Relaxed structures from a DFT study of O at the Σ3 (111)[1-10] symmetric tilt grain boundary in bcc Mo

They can include metastable forms and reference structures, such as a clean host or a free molecule. Learned potentials proposed many of the starting structures, and made any amorphous part.

A periodic cell (Mo120O), relaxed in r2SCAN with the first 20 atoms held:
121
Lattice="8.9117 0 0 4.4559 7.7178 0 0 0 27.8113" pbc="T T T"
Mo 3.343 1.931 0.007
Mo 7.799 1.931 0.007
Mo 5.571 5.79 0.007
Mo 10.027 5.79 0.007
Mo 1.059 0.777 1.217
Mo 5.514 0.777 1.217
Mo 3.287 4.636 1.217
Mo 7.742 4.636 1.217
Mo 5.517 3.34 1.918
Mo 9.973 3.34 1.918
Mo 7.745 7.199 1.918
Mo 12.201 7.199 1.918
Mo 5.622 3.091 25.906
Mo 10.078 3.091 25.906
Mo 7.85 6.95 25.906
Mo 12.306 6.95 25.906
Mo 1.17 0.511 26.603
Mo 5.626 0.511 26.603
Mo 3.398 4.37 26.603
Mo 7.854 4.37 26.603
Mo 3.29 2.056 2.853
Mo 7.746 2.054 2.853
Mo 5.517 5.914 2.853
Mo 9.974 5.914 2.853
Mo 1.069 0.755 3.782
Mo 5.523 0.756 3.785
Mo 3.296 4.615 3.786
Mo 7.751 4.616 3.785
Mo 5.525 3.329 4.67
Mo 9.98 3.328 4.672
Mo 7.75 7.19 4.666
Mo 12.21 7.19 4.672
Mo 3.294 2.037 5.575
Mo 7.752 2.037 5.577
Mo 5.523 5.897 5.574
Mo 9.982 5.895 5.571
Mo 1.07 0.747 6.503
Mo 5.53 0.748 6.487
Mo 3.307 4.599 6.487
Mo 7.753 4.599 6.487
Mo 5.524 3.316 7.4
Mo 9.982 3.31 7.399
Mo 7.756 7.172 7.388
Mo 12.215 7.175 7.4
Mo 3.304 2.027 8.322
Mo 7.766 2.017 8.32
Mo 5.527 5.877 8.321
Mo 10.008 5.87 8.289
Mo 5.527 0.743 9.214
Mo 3.31 4.583 9.224
Mo 7.744 4.585 9.215
Mo 1.049 0.744 9.26
Mo 7.849 7.104 10.011
Mo 5.53 3.298 10.111
Mo 9.963 3.327 10.094
Mo 12.179 7.161 10.095
Mo 9.989 5.859 11.021
Mo 3.255 2.001 11.086
Mo 7.762 2.004 11.069
Mo 5.509 5.91 11.083
O 1.897 0.242 11.204
Mo 5.543 0.739 11.971
Mo 7.748 4.546 11.973
Mo 3.32 4.555 11.956
Mo 7.837 7.093 12.614
Mo 12.142 7.106 12.639
Mo 5.507 3.3 12.691
Mo 9.979 3.344 12.653
Mo 1.058 0.685 13.157
Mo 7.778 1.936 13.949
Mo 10.01 5.794 13.904
Mo 3.342 1.955 13.973
Mo 5.545 5.769 13.962
Mo 10.045 3.164 15.121
Mo 7.805 7.026 15.066
Mo 12.277 7.021 15.105
Mo 5.595 3.147 15.151
Mo 1.115 0.6 15.884
Mo 5.589 0.572 15.868
Mo 3.354 4.449 15.869
Mo 7.824 4.449 15.865
Mo 3.367 1.858 16.795
Mo 7.819 1.864 16.796
Mo 5.598 5.721 16.789
Mo 10.044 5.726 16.772
Mo 5.596 3.144 17.726
Mo 10.053 3.143 17.716
Mo 7.818 7.006 17.706
Mo 12.284 7.004 17.712
Mo 1.147 0.56 18.623
Mo 5.601 0.56 18.599
Mo 3.372 4.423 18.598
Mo 7.83 4.424 18.6
Mo 3.376 1.844 19.513
Mo 7.832 1.845 19.513
Mo 5.604 5.703 19.511
Mo 10.059 5.705 19.506
Mo 5.606 3.123 20.425
Mo 10.063 3.128 20.425
Mo 7.839 6.98 20.421
Mo 12.287 6.979 20.424
Mo 1.154 0.543 21.33
Mo 5.61 0.542 21.331
Mo 3.381 4.403 21.331
Mo 7.839 4.403 21.331
Mo 3.386 1.818 22.248
Mo 7.841 1.819 22.248
Mo 5.614 5.679 22.248
Mo 10.069 5.679 22.248
Mo 5.617 3.1 23.153
Mo 10.073 3.1 23.154
Mo 7.844 6.96 23.155
Mo 12.301 6.96 23.154
Mo 1.161 0.531 24.04
Mo 5.617 0.531 24.036
Mo 3.389 4.389 24.036
Mo 7.845 4.389 24.036
Mo 3.396 1.802 24.97
Mo 7.85 1.801 24.97
Mo 5.623 5.66 24.97
Mo 10.078 5.66 24.97

A periodic cell (Mo120O), relaxed in r2SCAN with the first 20 atoms held:
121
Lattice="8.9117 0 0 4.4559 7.7178 0 0 0 27.8113" pbc="T T T"
Mo 3.343 1.931 0.007
Mo 7.799 1.931 0.007
Mo 5.571 5.79 0.007
Mo 10.027 5.79 0.007
Mo 1.059 0.777 1.217
Mo 5.514 0.777 1.217
Mo 3.287 4.636 1.217
Mo 7.742 4.636 1.217
Mo 5.517 3.34 1.918
Mo 9.973 3.34 1.918
Mo 7.745 7.199 1.918
Mo 12.201 7.199 1.918
Mo 5.622 3.091 25.906
Mo 10.078 3.091 25.906
Mo 7.85 6.95 25.906
Mo 12.306 6.95 25.906
Mo 1.17 0.511 26.603
Mo 5.626 0.511 26.603
Mo 3.398 4.37 26.603
Mo 7.854 4.37 26.603
Mo 3.286 2.055 2.853
Mo 7.742 2.053 2.853
Mo 5.514 5.913 2.853
Mo 9.971 5.913 2.853
Mo 1.066 0.755 3.785
Mo 5.52 0.754 3.782
Mo 3.292 4.614 3.786
Mo 7.749 4.614 3.785
Mo 5.518 3.326 4.672
Mo 9.973 3.327 4.67
Mo 7.748 7.188 4.665
Mo 12.2 7.188 4.672
Mo 3.296 2.035 5.575
Mo 7.75 2.035 5.577
Mo 5.52 5.892 5.571
Mo 9.979 5.895 5.574
Mo 1.066 0.745 6.487
Mo 5.526 0.745 6.503
Mo 3.289 4.596 6.487
Mo 7.755 4.596 6.487
Mo 5.53 3.307 7.399
Mo 9.988 3.313 7.4
Mo 7.757 7.169 7.389
Mo 12.209 7.171 7.398
Mo 3.301 2.023 8.322
Mo 7.751 2.013 8.32
Mo 5.51 5.867 8.29
Mo 9.99 5.874 8.321
Mo 1.084 0.738 9.214
Mo 3.299 4.579 9.223
Mo 7.777 4.581 9.215
Mo 5.56 0.742 9.258
Mo 7.679 7.102 10.016
Mo 5.565 3.323 10.093
Mo 9.996 3.293 10.111
Mo 12.26 7.159 10.093
Mo 5.546 5.853 11.021
Mo 3.364 1.995 11.086
Mo 7.772 2 11.068
Mo 10.023 5.906 11.082
O 4.729 0.237 11.206
Mo 1.09 0.734 11.972
Mo 3.307 4.547 11.953
Mo 7.791 4.545 11.974
Mo 7.715 7.091 12.628
Mo 12.322 7.095 12.628
Mo 5.566 3.338 12.651
Mo 10.034 3.295 12.691
Mo 5.611 0.679 13.152
Mo 7.818 1.933 13.945
Mo 5.582 5.788 13.906
Mo 3.346 1.954 13.979
Mo 10.053 5.767 13.962
Mo 5.601 3.161 15.119
Mo 7.833 7.021 15.077
Mo 12.274 7.024 15.096
Mo 10.053 3.144 15.152
Mo 1.146 0.571 15.869
Mo 5.614 0.598 15.884
Mo 3.383 4.448 15.869
Mo 7.823 4.447 15.865
Mo 3.377 1.857 16.798
Mo 7.835 1.862 16.793
Mo 5.608 5.726 16.772
Mo 10.057 5.72 16.789
Mo 5.606 3.142 17.716
Mo 10.063 3.143 17.727
Mo 7.839 7.004 17.708
Mo 12.285 7.003 17.71
Mo 1.153 0.559 18.6
Mo 5.608 0.559 18.623
Mo 3.382 4.423 18.598
Mo 7.836 4.422 18.6
Mo 3.382 1.843 19.514
Mo 7.838 1.844 19.513
Mo 5.611 5.704 19.506
Mo 10.066 5.702 19.511
Mo 5.612 3.127 20.425
Mo 10.069 3.123 20.425
Mo 7.836 6.979 20.422
Mo 12.3 6.979 20.423
Mo 1.158 0.541 21.332
Mo 5.615 0.542 21.33
Mo 3.388 4.402 21.331
Mo 7.842 4.402 21.331
Mo 3.389 1.818 22.248
Mo 7.846 1.819 22.248
Mo 5.618 5.679 22.248
Mo 10.073 5.679 22.248
Mo 5.619 3.1 23.154
Mo 10.075 3.1 23.153
Mo 7.848 6.959 23.155
Mo 12.302 6.959 23.154
Mo 1.163 0.531 24.036
Mo 5.619 0.531 24.039
Mo 3.391 4.389 24.036
Mo 7.847 4.39 24.036
Mo 3.395 1.801 24.97
Mo 7.853 1.802 24.97
Mo 5.623 5.66 24.97
Mo 10.08 5.66 24.97

A periodic cell (Mo120O), relaxed in r2SCAN with the first 20 atoms held:
121
Lattice="8.9117 0 0 4.4559 7.7178 0 0 0 27.8113" pbc="T T T"
Mo 3.343 1.931 0.007
Mo 7.799 1.931 0.007
Mo 5.571 5.79 0.007
Mo 10.027 5.79 0.007
Mo 1.059 0.777 1.217
Mo 5.514 0.777 1.217
Mo 3.287 4.636 1.217
Mo 7.742 4.636 1.217
Mo 5.517 3.34 1.918
Mo 9.973 3.34 1.918
Mo 7.745 7.199 1.918
Mo 12.201 7.199 1.918
Mo 5.622 3.091 25.906
Mo 10.078 3.091 25.906
Mo 7.85 6.95 25.906
Mo 12.306 6.95 25.906
Mo 1.17 0.511 26.603
Mo 5.626 0.511 26.603
Mo 3.398 4.37 26.603
Mo 7.854 4.37 26.603
Mo 3.287 2.07 2.849
Mo 7.743 2.069 2.845
Mo 5.516 5.929 2.849
Mo 9.97 5.929 2.849
Mo 1.064 0.779 3.781
Mo 5.52 0.779 3.782
Mo 3.293 4.641 3.783
Mo 7.748 4.639 3.781
Mo 5.522 3.361 4.663
Mo 9.971 3.361 4.663
Mo 7.747 7.222 4.668
Mo 12.203 7.222 4.659
Mo 3.291 2.077 5.563
Mo 7.748 2.077 5.567
Mo 5.52 5.936 5.568
Mo 9.976 5.936 5.568
Mo 1.067 0.795 6.485
Mo 5.521 0.795 6.484
Mo 3.294 4.653 6.472
Mo 7.749 4.657 6.485
Mo 5.521 3.368 7.386
Mo 9.982 3.367 7.387
Mo 7.751 7.228 7.392
Mo 12.207 7.234 7.389
Mo 3.297 2.083 8.295
Mo 7.753 2.1 8.298
Mo 5.526 5.95 8.302
Mo 9.979 5.949 8.302
Mo 1.074 0.804 9.22
Mo 5.521 0.804 9.219
Mo 7.754 4.648 9.21
Mo 3.298 4.658 9.194
Mo 5.553 3.37 10.086
Mo 9.96 3.369 10.089
Mo 7.757 7.202 10.105
Mo 12.212 7.297 10.067
Mo 3.3 2.011 11.011
Mo 5.549 5.949 11.023
Mo 9.963 5.947 11.023
Mo 7.758 2.099 11.069
Mo 3.304 4.862 11.773
Mo 1.061 0.731 11.992
Mo 5.546 0.731 11.99
Mo 7.764 4.599 12.05
O 3.314 3.14 12.746
Mo 5.465 3.317 12.662
Mo 10.058 3.318 12.668
Mo 7.759 7.167 12.694
Mo 12.213 7.228 12.701
Mo 7.798 1.922 13.936
Mo 5.534 5.763 13.943
Mo 10.058 5.759 13.945
Mo 3.351 1.731 14.145
Mo 5.637 3.07 15.118
Mo 10.02 3.066 15.134
Mo 7.832 6.863 15.141
Mo 12.287 6.913 15.15
Mo 1.138 0.477 15.888
Mo 5.612 0.481 15.881
Mo 3.374 4.342 15.895
Mo 7.832 4.358 15.887
Mo 3.38 1.761 16.818
Mo 7.832 1.767 16.791
Mo 5.602 5.623 16.799
Mo 10.067 5.624 16.8
Mo 5.608 3.06 17.729
Mo 10.063 3.06 17.733
Mo 7.836 6.919 17.735
Mo 12.29 6.919 17.736
Mo 1.151 0.485 18.615
Mo 5.614 0.485 18.615
Mo 3.383 4.342 18.614
Mo 7.838 4.343 18.615
Mo 3.384 1.776 19.52
Mo 7.84 1.778 19.518
Mo 5.613 5.634 19.518
Mo 10.067 5.635 19.519
Mo 5.614 3.065 20.433
Mo 10.069 3.065 20.433
Mo 7.842 6.923 20.434
Mo 12.298 6.922 20.434
Mo 1.16 0.493 21.339
Mo 5.617 0.494 21.339
Mo 3.388 4.352 21.339
Mo 7.844 4.352 21.341
Mo 3.39 1.779 22.254
Mo 7.846 1.78 22.254
Mo 5.619 5.638 22.255
Mo 10.074 5.639 22.255
Mo 5.62 3.07 23.159
Mo 10.076 3.07 23.159
Mo 7.848 6.929 23.159
Mo 12.304 6.93 23.158
Mo 1.163 0.508 24.039
Mo 5.62 0.508 24.04
Mo 3.391 4.367 24.039
Mo 7.848 4.367 24.04
Mo 3.396 1.789 24.975
Mo 7.852 1.788 24.974
Mo 5.624 5.648 24.974
Mo 10.081 5.648 24.974

A periodic cell (Mo120O), relaxed in r2SCAN with the first 20 atoms held:
121
Lattice="8.9117 0 0 4.4559 7.7178 0 0 0 27.8113" pbc="T T T"
Mo 3.343 1.931 0.007
Mo 7.799 1.931 0.007
Mo 5.571 5.79 0.007
Mo 10.027 5.79 0.007
Mo 1.059 0.777 1.217
Mo 5.514 0.777 1.217
Mo 3.287 4.636 1.217
Mo 7.742 4.636 1.217
Mo 5.517 3.34 1.918
Mo 9.973 3.34 1.918
Mo 7.745 7.199 1.918
Mo 12.201 7.199 1.918
Mo 5.622 3.091 25.906
Mo 10.078 3.091 25.906
Mo 7.85 6.95 25.906
Mo 12.306 6.95 25.906
Mo 1.17 0.511 26.603
Mo 5.626 0.511 26.603
Mo 3.398 4.37 26.603
Mo 7.854 4.37 26.603
Mo 3.278 2.063 2.847
Mo 7.734 2.063 2.848
Mo 5.507 5.923 2.848
Mo 9.962 5.923 2.848
Mo 1.05 0.77 3.783
Mo 5.505 0.771 3.783
Mo 3.277 4.629 3.783
Mo 7.733 4.629 3.783
Mo 5.498 3.35 4.663
Mo 9.954 3.349 4.663
Mo 7.726 7.208 4.663
Mo 12.183 7.209 4.664
Mo 3.265 2.061 5.567
Mo 7.721 2.061 5.566
Mo 5.493 5.919 5.567
Mo 9.949 5.919 5.566
Mo 1.034 0.773 6.483
Mo 5.489 0.774 6.482
Mo 3.261 4.634 6.483
Mo 7.716 4.634 6.481
Mo 5.485 3.35 7.39
Mo 9.94 3.349 7.388
Mo 7.712 7.207 7.388
Mo 12.166 7.209 7.388
Mo 3.252 2.064 8.301
Mo 7.708 2.064 8.303
Mo 5.48 5.921 8.304
Mo 9.934 5.922 8.303
Mo 1.016 0.773 9.207
Mo 5.473 0.777 9.209
Mo 3.249 4.638 9.208
Mo 7.702 4.635 9.208
Mo 5.474 3.343 10.094
Mo 9.93 3.344 10.087
Mo 7.701 7.202 10.088
Mo 12.156 7.201 10.086
Mo 3.235 2.065 11.002
Mo 7.691 2.059 11.025
Mo 5.466 5.917 11.032
Mo 9.923 5.924 11.021
Mo 1 0.763 11.931
Mo 5.465 0.765 11.928
Mo 3.242 4.634 11.94
Mo 7.708 4.618 11.935
Mo 5.495 3.36 12.709
Mo 9.878 3.366 12.682
Mo 7.682 7.16 12.68
Mo 12.15 7.197 12.671
Mo 3.177 2.046 13.674
Mo 7.759 1.912 13.884
Mo 5.566 5.796 13.893
Mo 10.018 5.834 13.88
O 4.362 1.29 15.075
Mo 10.069 3.121 15.13
Mo 12.349 6.95 15.12
Mo 7.886 7.037 15.149
Mo 5.59 3.061 15.162
Mo 1.147 0.541 15.832
Mo 3.389 4.426 15.833
Mo 7.847 4.413 15.771
Mo 5.844 0.419 16.053
Mo 3.374 1.839 16.809
Mo 7.906 1.816 16.8
Mo 10.113 5.642 16.799
Mo 5.676 5.656 16.756
Mo 5.676 3.113 17.738
Mo 10.095 3.105 17.717
Mo 7.879 6.929 17.731
Mo 12.406 6.916 17.756
Mo 1.214 0.514 18.603
Mo 5.661 0.513 18.628
Mo 3.435 4.366 18.604
Mo 7.882 4.376 18.614
Mo 3.427 1.803 19.526
Mo 7.891 1.799 19.52
Mo 5.673 5.654 19.525
Mo 10.118 5.657 19.52
Mo 5.652 3.084 20.435
Mo 10.11 3.085 20.43
Mo 7.883 6.946 20.434
Mo 12.344 6.941 20.432
Mo 1.198 0.511 21.337
Mo 3.425 4.368 21.337
Mo 7.885 4.367 21.336
Mo 5.652 0.511 21.35
Mo 3.42 1.793 22.258
Mo 7.875 1.793 22.253
Mo 5.649 5.652 22.254
Mo 10.105 5.652 22.254
Mo 5.645 3.084 23.159
Mo 10.1 3.08 23.154
Mo 7.869 6.937 23.16
Mo 12.329 6.938 23.163
Mo 1.18 0.516 24.041
Mo 5.639 0.515 24.039
Mo 3.409 4.375 24.041
Mo 7.865 4.374 24.041
Mo 3.407 1.792 24.972
Mo 7.863 1.793 24.973
Mo 5.634 5.652 24.977
Mo 10.09 5.65 24.974

A periodic cell (Mo120O), relaxed in r2SCAN with the first 20 atoms held:
121
Lattice="8.9117 0 0 4.4559 7.7178 0 0 0 27.8113" pbc="T T T"
Mo 3.343 1.931 0.007
Mo 7.799 1.931 0.007
Mo 5.571 5.79 0.007
Mo 10.027 5.79 0.007
Mo 1.059 0.777 1.217
Mo 5.514 0.777 1.217
Mo 3.287 4.636 1.217
Mo 7.742 4.636 1.217
Mo 5.517 3.34 1.918
Mo 9.973 3.34 1.918
Mo 7.745 7.199 1.918
Mo 12.201 7.199 1.918
Mo 5.622 3.091 25.906
Mo 10.078 3.091 25.906
Mo 7.85 6.95 25.906
Mo 12.306 6.95 25.906
Mo 1.17 0.511 26.603
Mo 5.626 0.511 26.603
Mo 3.398 4.37 26.603
Mo 7.854 4.37 26.603
Mo 3.296 2.064 2.847
Mo 7.751 2.064 2.848
Mo 5.524 5.924 2.849
Mo 9.98 5.923 2.847
Mo 1.081 0.772 3.782
Mo 5.536 0.771 3.783
Mo 3.309 4.631 3.783
Mo 7.765 4.631 3.783
Mo 5.54 3.351 4.662
Mo 9.996 3.351 4.662
Mo 7.768 7.21 4.663
Mo 12.223 7.211 4.663
Mo 3.319 2.064 5.566
Mo 7.775 2.063 5.565
Mo 5.547 5.922 5.565
Mo 10.003 5.921 5.566
Mo 1.099 0.778 6.481
Mo 5.555 0.776 6.482
Mo 3.327 4.638 6.482
Mo 7.784 4.636 6.48
Mo 5.564 3.352 7.385
Mo 10.019 3.353 7.389
Mo 7.792 7.21 7.386
Mo 12.248 7.212 7.386
Mo 3.343 2.068 8.298
Mo 7.8 2.07 8.302
Mo 5.572 5.926 8.301
Mo 10.026 5.925 8.303
Mo 1.123 0.782 9.206
Mo 5.582 0.777 9.205
Mo 3.348 4.643 9.205
Mo 7.808 4.639 9.207
Mo 5.585 3.35 10.083
Mo 10.041 3.348 10.097
Mo 7.814 7.207 10.085
Mo 12.272 7.206 10.084
Mo 3.368 2.071 10.995
Mo 7.828 2.066 11.026
Mo 5.594 5.931 11.018
Mo 10.051 5.919 11.03
Mo 1.145 0.769 11.931
Mo 5.616 0.768 11.924
Mo 3.367 4.642 11.936
Mo 7.818 4.624 11.938
Mo 5.645 3.376 12.674
Mo 10.03 3.363 12.72
Mo 7.845 7.168 12.668
Mo 12.285 7.202 12.668
Mo 3.503 2.067 13.642
Mo 7.833 1.911 13.891
Mo 5.58 5.84 13.884
Mo 10.028 5.8 13.899
O 2.386 1.29 15.085
Mo 5.602 3.114 15.128
Mo 12.228 6.939 15.12
Mo 7.782 7.029 15.147
Mo 10.072 3.058 15.172
Mo 5.611 0.536 15.836
Mo 3.37 4.417 15.838
Mo 7.822 4.412 15.778
Mo 0.911 0.411 16.055
Mo 3.39 1.832 16.805
Mo 7.769 1.81 16.804
Mo 5.564 5.636 16.801
Mo 10 5.651 16.762
Mo 5.583 3.102 17.718
Mo 10.001 3.109 17.742
Mo 7.799 6.926 17.732
Mo 12.182 6.911 17.757
Mo 1.111 0.509 18.629
Mo 5.557 0.512 18.605
Mo 3.338 4.361 18.607
Mo 7.801 4.373 18.616
Mo 3.347 1.8 19.526
Mo 7.794 1.795 19.522
Mo 5.569 5.654 19.521
Mo 10.013 5.651 19.527
Mo 5.579 3.082 20.432
Mo 10.037 3.081 20.437
Mo 7.806 6.944 20.435
Mo 12.258 6.938 20.433
Mo 5.583 0.509 21.338
Mo 3.356 4.366 21.338
Mo 7.808 4.365 21.337
Mo 1.129 0.509 21.35
Mo 3.365 1.791 22.259
Mo 7.821 1.79 22.255
Mo 5.592 5.651 22.255
Mo 10.048 5.651 22.255
Mo 5.599 3.079 23.155
Mo 10.055 3.083 23.16
Mo 7.83 6.936 23.16
Mo 12.283 6.937 23.164
Mo 1.147 0.513 24.04
Mo 5.606 0.515 24.041
Mo 3.377 4.374 24.041
Mo 7.833 4.373 24.041
Mo 3.388 1.792 24.973
Mo 7.843 1.793 24.974
Mo 5.615 5.65 24.974
Mo 10.073 5.651 24.977

A periodic cell (Mo120O), relaxed in r2SCAN with the first 20 atoms held:
121
Lattice="8.9117 0 0 4.4559 7.7178 0 0 0 27.8113" pbc="T T T"
Mo 3.343 1.931 0.007
Mo 7.799 1.931 0.007
Mo 5.571 5.79 0.007
Mo 10.027 5.79 0.007
Mo 1.059 0.777 1.217
Mo 5.514 0.777 1.217
Mo 3.287 4.636 1.217
Mo 7.742 4.636 1.217
Mo 5.517 3.34 1.918
Mo 9.973 3.34 1.918
Mo 7.745 7.199 1.918
Mo 12.201 7.199 1.918
Mo 5.622 3.091 25.906
Mo 10.078 3.091 25.906
Mo 7.85 6.95 25.906
Mo 12.306 6.95 25.906
Mo 1.17 0.511 26.603
Mo 5.626 0.511 26.603
Mo 3.398 4.37 26.603
Mo 7.854 4.37 26.603
Mo 3.277 2.053 2.85
Mo 7.732 2.054 2.848
Mo 5.505 5.911 2.848
Mo 9.961 5.912 2.844
Mo 1.046 0.752 3.782
Mo 5.504 0.752 3.782
Mo 3.275 4.612 3.781
Mo 7.731 4.611 3.781
Mo 5.495 3.325 4.666
Mo 9.95 3.328 4.662
Mo 7.726 7.182 4.661
Mo 12.178 7.183 4.658
Mo 3.262 2.03 5.562
Mo 7.719 2.029 5.566
Mo 5.489 5.889 5.566
Mo 9.945 5.889 5.566
Mo 1.031 0.737 6.471
Mo 5.484 0.738 6.483
Mo 3.256 4.594 6.484
Mo 7.708 4.594 6.484
Mo 5.483 3.305 7.39
Mo 9.941 3.304 7.386
Mo 7.709 7.166 7.385
Mo 12.16 7.161 7.389
Mo 3.254 2.015 8.297
Mo 7.702 2.011 8.3
Mo 5.473 5.867 8.3
Mo 9.921 5.862 8.294
Mo 1.017 0.72 9.193
Mo 5.466 0.722 9.216
Mo 3.244 4.569 9.217
Mo 7.709 4.58 9.205
Mo 5.497 3.295 10.104
Mo 9.917 3.303 10.09
Mo 7.711 7.116 10.08
Mo 12.094 7.107 10.064
Mo 3.3 2.031 11.017
Mo 7.683 2.011 11.02
Mo 5.472 5.833 11.02
Mo 9.913 5.845 11.058
Mo 0.828 0.591 11.766
Mo 5.528 0.718 11.981
Mo 3.289 4.6 11.986
Mo 7.75 4.577 12.043
Mo 7.704 7.2 12.649
O 2.325 1.428 12.735
Mo 9.996 3.231 12.673
Mo 5.517 3.3 12.692
Mo 12.139 7.13 12.7
Mo 7.848 1.913 13.939
Mo 5.571 5.829 13.936
Mo 10.039 5.785 13.925
Mo 3.542 2.002 14.19
Mo 7.912 6.993 15.103
Mo 5.731 3.191 15.15
Mo 10.114 3.2 15.154
Mo 12.365 7.024 15.155
Mo 1.222 0.595 15.891
Mo 5.69 0.583 15.888
Mo 7.899 4.448 15.886
Mo 3.456 4.469 15.904
Mo 3.458 1.871 16.829
Mo 7.914 1.868 16.804
Mo 5.684 5.736 16.799
Mo 10.133 5.735 16.794
Mo 5.676 3.15 17.741
Mo 10.129 3.151 17.738
Mo 7.901 7.011 17.726
Mo 12.359 7.013 17.74
Mo 1.218 0.57 18.617
Mo 5.675 0.567 18.619
Mo 3.443 4.434 18.619
Mo 7.901 4.431 18.618
Mo 3.439 1.851 19.525
Mo 7.895 1.853 19.523
Mo 5.668 5.71 19.521
Mo 10.121 5.71 19.52
Mo 5.661 3.129 20.438
Mo 10.117 3.13 20.437
Mo 7.889 6.987 20.434
Mo 12.347 6.989 20.437
Mo 1.2 0.547 21.341
Mo 5.656 0.546 21.341
Mo 3.427 4.407 21.342
Mo 7.884 4.408 21.343
Mo 3.424 1.823 22.256
Mo 7.878 1.824 22.258
Mo 5.652 5.682 22.257
Mo 10.107 5.683 22.256
Mo 5.646 3.103 23.161
Mo 10.102 3.104 23.16
Mo 7.874 6.963 23.161
Mo 12.329 6.963 23.16
Mo 1.183 0.534 24.04
Mo 5.639 0.533 24.04
Mo 3.411 4.393 24.04
Mo 7.867 4.392 24.04
Mo 3.407 1.803 24.976
Mo 7.863 1.802 24.975
Mo 5.635 5.662 24.975
Mo 10.091 5.662 24.976

A periodic cell (Mo120O), relaxed in r2SCAN with the first 20 atoms held:
121
Lattice="8.9117 0 0 4.4559 7.7178 0 0 0 27.8113" pbc="T T T"
Mo 3.343 1.931 0.007
Mo 7.799 1.931 0.007
Mo 5.571 5.79 0.007
Mo 10.027 5.79 0.007
Mo 1.059 0.777 1.217
Mo 5.514 0.777 1.217
Mo 3.287 4.636 1.217
Mo 7.742 4.636 1.217
Mo 5.517 3.34 1.918
Mo 9.973 3.34 1.918
Mo 7.745 7.199 1.918
Mo 12.201 7.199 1.918
Mo 5.622 3.091 25.906
Mo 10.078 3.091 25.906
Mo 7.85 6.95 25.906
Mo 12.306 6.95 25.906
Mo 1.17 0.511 26.603
Mo 5.626 0.511 26.603
Mo 3.398 4.37 26.603
Mo 7.854 4.37 26.603
Mo 3.297 2.053 2.848
Mo 7.754 2.053 2.847
Mo 5.524 5.912 2.844
Mo 9.982 5.91 2.847
Mo 1.082 0.751 3.781
Mo 5.541 0.75 3.781
Mo 3.311 4.612 3.781
Mo 7.767 4.61 3.78
Mo 5.544 3.327 4.661
Mo 10 3.323 4.665
Mo 7.769 7.181 4.66
Mo 12.228 7.182 4.657
Mo 3.323 2.028 5.56
Mo 7.778 2.027 5.565
Mo 5.552 5.887 5.565
Mo 10.008 5.888 5.565
Mo 1.107 0.735 6.482
Mo 5.559 0.735 6.471
Mo 3.334 4.592 6.482
Mo 7.794 4.591 6.482
Mo 5.565 3.3 7.383
Mo 10.023 3.303 7.387
Mo 7.797 7.164 7.383
Mo 12.257 7.158 7.387
Mo 3.343 2.013 8.296
Mo 7.807 2.008 8.298
Mo 5.589 5.86 8.292
Mo 10.037 5.864 8.298
Mo 1.134 0.719 9.213
Mo 5.583 0.716 9.191
Mo 3.355 4.566 9.213
Mo 7.803 4.577 9.202
Mo 5.602 3.3 10.085
Mo 10.019 3.293 10.102
Mo 7.805 7.113 10.078
Mo 12.337 7.102 10.062
Mo 3.304 2.026 11.012
Mo 7.838 2.007 11.017
Mo 10.046 5.827 11.016
Mo 5.607 5.841 11.056
Mo 5.793 0.583 11.762
Mo 1.086 0.715 11.978
Mo 3.325 4.595 11.98
Mo 7.777 4.577 12.038
Mo 7.826 7.198 12.645
O 4.298 1.429 12.715
Mo 5.531 3.224 12.661
Mo 10.009 3.296 12.695
Mo 12.301 7.121 12.697
Mo 7.749 1.911 13.935
Mo 5.555 5.787 13.928
Mo 10.025 5.83 13.934
Mo 3.15 2.012 14.217
Mo 5.557 3.202 15.142
Mo 7.75 6.99 15.108
Mo 9.933 3.194 15.161
Mo 12.217 7.023 15.159
Mo 1.065 0.581 15.899
Mo 5.535 0.594 15.887
Mo 7.768 4.45 15.889
Mo 3.305 4.471 15.908
Mo 3.309 1.871 16.834
Mo 7.76 1.868 16.807
Mo 5.543 5.733 16.8
Mo 9.991 5.738 16.803
Mo 5.548 3.152 17.737
Mo 10.001 3.152 17.747
Mo 7.776 7.011 17.729
Mo 12.229 7.013 17.742
Mo 1.097 0.568 18.622
Mo 5.555 0.571 18.62
Mo 3.329 4.434 18.622
Mo 7.782 4.43 18.621
Mo 3.336 1.851 19.529
Mo 7.791 1.854 19.524
Mo 5.565 5.709 19.522
Mo 10.018 5.71 19.523
Mo 5.573 3.13 20.438
Mo 10.028 3.129 20.441
Mo 7.799 6.986 20.436
Mo 12.255 6.988 20.44
Mo 1.125 0.546 21.343
Mo 5.581 0.547 21.343
Mo 3.354 4.408 21.343
Mo 7.809 4.407 21.345
Mo 3.362 1.823 22.257
Mo 7.818 1.824 22.259
Mo 5.59 5.682 22.258
Mo 10.045 5.683 22.259
Mo 5.598 3.104 23.162
Mo 10.054 3.104 23.162
Mo 7.826 6.963 23.163
Mo 12.282 6.963 23.162
Mo 1.147 0.533 24.041
Mo 5.602 0.533 24.041
Mo 3.375 4.392 24.04
Mo 7.831 4.392 24.04
Mo 3.387 1.803 24.977
Mo 7.843 1.802 24.976
Mo 5.615 5.661 24.976
Mo 10.071 5.662 24.975
